Relaxed structures from a DFT study of Ge on Si's site next to interstitial F in Si (Fd-3m)

They can include metastable forms, forms that only their symmetry keeps from distorting, and reference structures, such as a clean host or a free molecule. Many lattices were held, and may come from another functional. Learned potentials proposed many of the starting structures, and made any amorphous part.

A supercell with the defect (1 F, 1 Ge and 215 Si atoms, charge -1), relaxed in r2SCAN:
217
Lattice="16.3327 0 0 0 0 16.3327 0 -16.3327 0" pbc="T T T"
Si 6.126 -15.651 0.681
Si 0.717 -15.644 0.692
Si 11.556 -15.62 0.694
Si 3.411 -12.926 0.683
Si 8.844 -12.927 0.686
Si 14.299 -12.894 0.692
Si 0.685 -10.2 0.683
Si 6.124 -10.205 0.681
Si 11.568 -10.205 0.681
Si 3.406 -7.486 0.681
Si 8.847 -7.485 0.68
Si 14.292 -7.485 0.681
Si 0.684 -4.767 0.686
Si 6.126 -4.764 0.68
Si 11.574 -4.766 0.675
Si 14.323 -2.055 0.694
Si 3.405 -2.042 0.681
Si 8.845 -2.036 0.675
Si 4.767 -14.29 2.043
Si 15.651 -14.292 2.036
Si 2.043 -11.568 2.041
Si 7.483 -11.566 2.041
Si 4.764 -8.846 2.042
Si 10.208 -8.845 2.042
Si 15.653 -8.844 2.043
Si 2.045 -6.127 2.041
Si 7.488 -6.122 2.041
Si 12.931 -6.124 2.043
Si 4.766 -3.403 2.042
Si 10.215 -3.396 2.035
Si 7.486 -0.68 2.043
Si 12.934 -0.677 2.048
Si 10.191 -14.288 2.059
Si 12.93 -11.556 2.054
Si 15.656 -3.42 2.059
Si 2.055 -0.681 2.054
Si 3.41 -15.653 3.41
Si 14.291 -15.653 3.407
Si 8.836 -15.648 3.414
Si 0.679 -12.932 3.4
Si 6.125 -12.929 3.405
Si 11.564 -12.927 3.406
Si 3.402 -10.208 3.404
Si 8.847 -10.207 3.403
Si 14.291 -10.201 3.41
Si 0.681 -7.486 3.405
Si 6.126 -7.485 3.402
Si 11.57 -7.485 3.403
Si 3.403 -4.764 3.403
Si 8.852 -4.759 3.398
Si 14.296 -4.775 3.414
Si 0.683 -2.047 3.406
Si 6.126 -2.041 3.403
Si 11.574 -2.036 3.405
Si 2.042 -14.29 4.763
Si 7.479 -14.291 4.77
Si 12.931 -14.287 4.764
Si 4.763 -11.569 4.765
Si 10.209 -11.566 4.766
Si 15.653 -11.569 4.763
Si 2.042 -8.848 4.765
Si 7.486 -8.846 4.763
Si 12.93 -8.843 4.767
Si 4.765 -6.125 4.763
Si 10.208 -6.122 4.761
Si 15.652 -6.131 4.77
Si 2.045 -3.402 4.766
Si 7.488 -3.402 4.761
Si 12.931 -3.404 4.763
Si 4.768 -0.681 4.767
Si 10.207 -0.68 4.763
Si 15.656 -0.68 4.764
Si 0.682 -15.653 6.126
Si 6.121 -15.651 6.129
Si 11.569 -15.651 6.123
Si 3.401 -12.93 6.127
Si 8.845 -12.929 6.124
Si 14.291 -12.928 6.126
Si 0.68 -10.21 6.127
Si 6.124 -10.208 6.125
Si 11.568 -10.205 6.125
Si 3.403 -7.486 6.125
Si 8.847 -7.485 6.124
Si 14.292 -7.49 6.129
Si 0.681 -4.766 6.124
Si 6.126 -4.764 6.123
Si 11.57 -4.764 6.124
Si 3.406 -2.043 6.125
Si 8.847 -2.041 6.124
Si 14.292 -2.042 6.123
Si 4.761 -14.292 7.488
Si 10.206 -14.29 7.483
Si 15.653 -14.291 7.485
Si 2.039 -11.571 7.489
Si 7.485 -11.569 7.487
Si 12.93 -11.564 7.483
Si 4.763 -8.848 7.486
Si 10.207 -8.846 7.485
Si 15.651 -8.849 7.488
Si 2.042 -6.126 7.487
Si 7.486 -6.125 7.485
Si 12.93 -6.128 7.481
Si 4.764 -3.404 7.485
Si 10.208 -3.403 7.484
Si 15.653 -3.405 7.483
Si 2.046 -0.68 7.483
Si 7.483 -0.681 7.481
Si 12.931 -0.679 7.485
Si 3.401 -15.651 8.849
Si 8.84 -15.653 8.84
Si 14.292 -15.651 8.847
Si 6.123 -12.93 8.848
Si 11.567 -12.926 8.839
Si 3.401 -10.209 8.848
Si 8.845 -10.208 8.847
Si 14.292 -10.21 8.849
Si 0.68 -7.488 8.848
Si 6.124 -7.486 8.847
Si 11.568 -7.486 8.844
Si 3.402 -4.765 8.847
Si 8.847 -4.764 8.846
Si 14.291 -4.771 8.839
Si 0.685 -2.044 8.839
Si 6.124 -2.043 8.844
Si 11.568 -2.042 8.844
Si 0.678 -12.932 8.853
Si 2.037 -14.299 10.213
Si 7.486 -14.29 10.207
Si 12.929 -14.277 10.196
Si 4.76 -11.571 10.21
Si 10.208 -11.568 10.207
Si 15.644 -11.575 10.213
Si 2.039 -8.85 10.21
Si 7.485 -8.848 10.208
Si 12.93 -8.844 10.203
Si 4.763 -6.126 10.208
Si 10.209 -6.127 10.205
Si 15.653 -6.124 10.207
Si 2.043 -3.402 10.207
Si 7.483 -3.402 10.205
Si 12.93 -3.416 10.195
Si 4.766 -0.68 10.203
Si 10.195 -0.681 10.195
Si 15.667 -0.681 10.196
Si 11.558 -15.644 11.533
Si 14.299 -2.053 11.533
Si 0.676 -15.655 11.573
Si 6.124 -15.653 11.567
Si 3.397 -12.932 11.571
Si 8.85 -12.932 11.571
Si 14.288 -12.935 11.574
Si 0.678 -10.214 11.571
Si 6.123 -10.21 11.569
Si 11.567 -10.2 11.564
Si 3.401 -7.488 11.569
Si 8.845 -7.486 11.568
Si 14.291 -7.487 11.567
Si 0.679 -4.761 11.571
Si 6.125 -4.766 11.568
Si 11.564 -4.767 11.566
Si 3.411 -2.044 11.564
Si 8.844 -2.047 11.566
Si 12.907 -0.703 12.843
Si 4.764 -14.291 12.929
Si 10.214 -14.292 12.931
Si 2.036 -11.575 12.938
Si 7.486 -11.569 12.929
Si 12.929 -11.557 12.916
Si 4.761 -8.849 12.931
Si 10.206 -8.844 12.929
Si 15.653 -8.847 12.929
Si 2.042 -6.124 12.929
Si 7.479 -6.131 12.93
Si 12.931 -6.125 12.926
Si 4.767 -3.405 12.929
Si 10.191 -3.42 12.926
Si 15.651 -3.397 12.931
Si 2.054 -0.681 12.915
Si 7.486 -0.679 12.926
Ge 15.571 -14.373 13.011
Si 3.402 -15.651 14.29
Si 8.842 -15.653 14.291
Si 0.676 -12.935 14.294
Si 6.124 -12.928 14.291
Si 11.558 -12.894 14.283
Si 3.401 -10.21 14.29
Si 8.84 -10.201 14.291
Si 14.292 -10.208 14.29
Si 0.682 -7.487 14.291
Si 6.121 -7.49 14.29
Si 11.569 -7.485 14.29
Si 3.41 -4.771 14.291
Si 8.836 -4.775 14.287
Si 14.291 -4.769 14.291
Si 0.717 -2.053 14.283
Si 11.556 -2.055 14.259
Si 6.126 -2.042 14.29
Si 14.138 -15.806 14.445
F 13.052 -0.559 15.531
Si 12.934 -3.409 15.648
Si 10.202 -0.676 15.648
Si 2.054 -14.277 15.653
Si 7.486 -14.287 15.651
Si 12.907 -14.204 15.675
Si 4.766 -11.564 15.652
Si 10.195 -11.556 15.652
Si 15.666 -11.557 15.653
Si 2.046 -8.844 15.652
Si 7.483 -8.843 15.652
Si 12.931 -8.846 15.651
Si 4.768 -6.128 15.652
Si 10.207 -6.124 15.651
Si 15.656 -6.125 15.651
Si 2.055 -3.416 15.652
Si 7.486 -3.404 15.651
Si 4.765 -0.679 15.651
Si 15.74 -0.703 15.675
